Relaxed structures from a DFT study of the aqueous cleavage of the Si-Si bond of SiF-Si across the dimer of a nine-atom cage cut from Si(100) and capped with H (a cluster model of silicon) by F⁻; 3 further explicit waters

They can include metastable forms and fragments. Learned potentials proposed many of the starting structures.

The reactants' complex (2 F, 19 H, 3 O and 9 Si atoms, charge -1, singlet), relaxed in B3LYP-D4 in a continuum of water:
33
pbc="F F F"
F -0.953 -0.669 2.454
Si 0.206 -0.314 1.329
Si -0.358 1.525 -0.025
Si 0.999 1.038 -1.885
Si 3.268 1.092 -1.265
Si 3.709 -0.339 0.549
Si 2.273 0.193 2.333
Si 2.941 -2.505 0.06
Si 0.627 -2.128 -0.149
Si 0.348 -1.183 -2.286
F -4.573 0.471 0.679
O -3.136 -1.474 -0.259
O -4.595 2.235 -1.216
O -3.192 1.258 2.733
H -0.044 2.821 0.631
H -1.787 1.513 -0.43
H 0.756 1.953 -3.034
H 3.648 2.485 -0.898
H 4.104 0.683 -2.428
H 5.149 -0.277 0.923
H 2.542 -0.705 3.49
H 2.356 1.607 2.786
H 3.246 -3.416 1.198
H 3.526 -3.081 -1.18
H -0.219 -3.321 0.121
H 1.173 -1.874 -3.314
H -1.077 -1.221 -2.716
H -3.69 -0.718 0.085
H -2.815 -1.174 -1.121
H -3.662 2.393 -1.422
H -4.576 1.558 -0.48
H -3.724 0.956 1.944
H -2.47 0.615 2.796

The products' complex (2 F, 19 H, 3 O and 9 Si atoms, charge -1, singlet), relaxed in B3LYP-D4 in a continuum of water:
33
pbc="F F F"
F 1.601 -1.506 -0.059
Si 1.346 -0.269 -1.349
Si -0.547 -1.539 -1.946
Si -2.21 -1.508 -0.278
Si -1.322 -1.04 1.845
Si -0.361 1.101 1.912
Si 1.403 1.343 0.37
Si -2.007 2.676 1.357
Si -2.734 2.242 -0.83
Si -3.781 0.144 -0.831
F 1.089 0.913 -2.611
O 2.845 -0.73 -2.003
O 3.404 -1.737 1.921
O 5.044 -0.876 -0.26
H -0.143 -2.968 -2.116
H -1.193 -1.129 -3.228
H -2.918 -2.822 -0.222
H -0.326 -2.076 2.235
H -2.426 -1.098 2.847
H 0.111 1.373 3.303
H 2.671 1.183 1.142
H 1.381 2.756 -0.112
H -1.451 4.054 1.467
H -3.18 2.59 2.273
H -3.651 3.307 -1.325
H -4.896 0.177 0.158
H -4.375 -0.151 -2.166
H 2.684 -1.701 1.252
H 4.609 -1.181 0.563
H 3.074 -0.227 -2.799
H 3.51 -2.678 2.124
H -1.553 2.2 -1.735
H 4.301 -0.821 -0.901

An intermediate (2 F, 19 H, 3 O and 9 Si atoms, charge -1, singlet), relaxed in B3LYP-D4 in a continuum of water:
33
pbc="F F F"
F -0.685 0.695 2.549
Si -0.406 -0.315 1.216
Si -0.235 -2.675 1.229
Si 0.469 -3.109 -0.98
Si 2.732 -2.523 -1.212
Si 3.072 -0.322 -0.473
Si 2.012 -0.01 1.602
Si 1.724 1.116 -1.744
Si -0.411 0.434 -1.05
Si -0.812 -1.575 -2.209
F -2.201 -0.433 1.134
O -2.391 3.798 0.236
O -3.886 1.661 1.067
O -0.256 3.476 1.998
H 0.769 -3.197 2.201
H -1.508 -3.414 1.478
H 0.262 -4.527 -1.396
H 3.57 -3.46 -0.409
H 3.149 -2.679 -2.635
H 4.524 0.019 -0.547
H 2.635 -0.9 2.634
H 2.387 1.379 2.027
H 1.904 1.005 -3.22
H 2.004 2.532 -1.368
H -1.474 1.434 -1.357
H -2.254 -1.949 -2.135
H -0.437 -1.527 -3.651
H -2.068 3.582 -0.652
H -0.998 3.611 1.364
H -2.957 3.026 0.489
H -4.595 1.42 0.451
H -0.35 2.549 2.278
H -3.288 0.879 1.086

An intermediate (2 F, 19 H, 3 O and 9 Si atoms, charge -1, singlet), relaxed in B3LYP-D4 in a continuum of water:
33
pbc="F F F"
F 1.972 -3.169 -0.19
Si 1.481 -1.926 0.749
Si -0.632 -2.312 1.711
Si -1.564 -0.293 2.478
Si 0.216 1.115 3.079
Si 1.239 1.932 1.132
Si 2.254 0.156 -0.038
Si -0.392 2.913 -0.247
Si -1.747 1.203 -1.134
Si -2.925 0.719 0.849
F 2.479 -2.139 2.052
O -0.112 -1.699 -1.433
O 1.515 -1.722 -3.643
O 0.198 0.748 -4.075
H -1.534 -3.03 0.772
H -0.389 -3.21 2.878
H -2.345 -0.628 3.708
H -0.3 2.264 3.876
H 1.193 0.387 3.94
H 2.325 2.882 1.522
H 2.079 0.299 -1.504
H 3.72 0.142 0.244
H -1.032 4.002 0.563
H 0.369 3.635 -1.316
H -2.81 2.064 -1.795
H -4.034 -0.262 0.615
H -3.587 1.866 1.553
H -0.779 -2.404 -1.456
H -0.637 -0.852 -1.485
H 2.421 -1.569 -3.336
H 0.977 -1.788 -2.817
H 0.715 -0.084 -4
H -0.335 0.76 -3.253

An intermediate (2 F, 19 H, 3 O and 9 Si atoms, charge -1, singlet), relaxed in B3LYP-D4 in a continuum of water:
33
pbc="F F F"
F -2.746 -2.276 -0.991
Si -2.068 -0.711 -1.018
Si 0.044 -1.481 -1.711
Si 1.402 -2.1 0.111
Si 0.057 -2.703 1.936
Si -1.085 -0.814 2.73
Si -2.747 -0.217 1.177
Si 0.388 0.999 2.982
Si 1.311 1.611 0.903
Si 2.734 -0.252 0.685
F -3.049 -0.189 -2.235
O 1.82 2.398 -2.439
O -0.655 2.092 -3.557
O -1.378 1.289 -1.115
H 0.763 -0.483 -2.548
H -0.189 -2.684 -2.565
H 2.21 -3.29 -0.299
H 0.925 -3.248 3.022
H -0.901 -3.786 1.567
H -1.761 -1.164 4.017
H -3.097 1.221 1.35
H -3.979 -1.01 1.458
H 1.353 0.632 4.07
H -0.442 2.098 3.571
H 2.312 2.638 1.402
H 3.698 -0.087 -0.45
H 3.586 -0.654 1.851
H 2.417 1.673 -2.686
H 1.54 2.178 -1.521
H 0.282 2.258 -3.283
H -1.008 2.96 -3.805
H -0.569 1.5 -0.566
H -1.165 1.603 -2.041

A reactant or product on its own (2 F, 14 H and 9 Si atoms, singlet), relaxed in B3LYP-D4 in a continuum of water:
25
pbc="F F F"
F -2.401 -0.883 -3.45
Si -1.629 -0.436 -2.086
F -2.705 0.553 -1.371
Si -1.328 -2.344 -0.733
Si 0.234 -1.96 0.981
Si -0.592 -0.559 2.677
Si -1.012 1.623 1.916
Si 0.866 2.511 0.818
Si 1.725 1.088 -0.843
Si 2.187 -1.025 0.072
Si 0.274 0.824 -2.672
H -2.651 -2.765 -0.199
H -0.806 -3.408 -1.633
H 0.555 -3.289 1.577
H 0.438 -0.497 3.75
H -1.83 -1.147 3.26
H -2.169 1.607 0.985
H -1.362 2.494 3.073
H 1.944 2.72 1.825
H 0.533 3.834 0.223
H 2.985 1.686 -1.372
H 3.206 -0.883 1.148
H 2.74 -1.922 -0.98
H 0.971 0.051 -3.736
H -0.172 2.129 -3.231
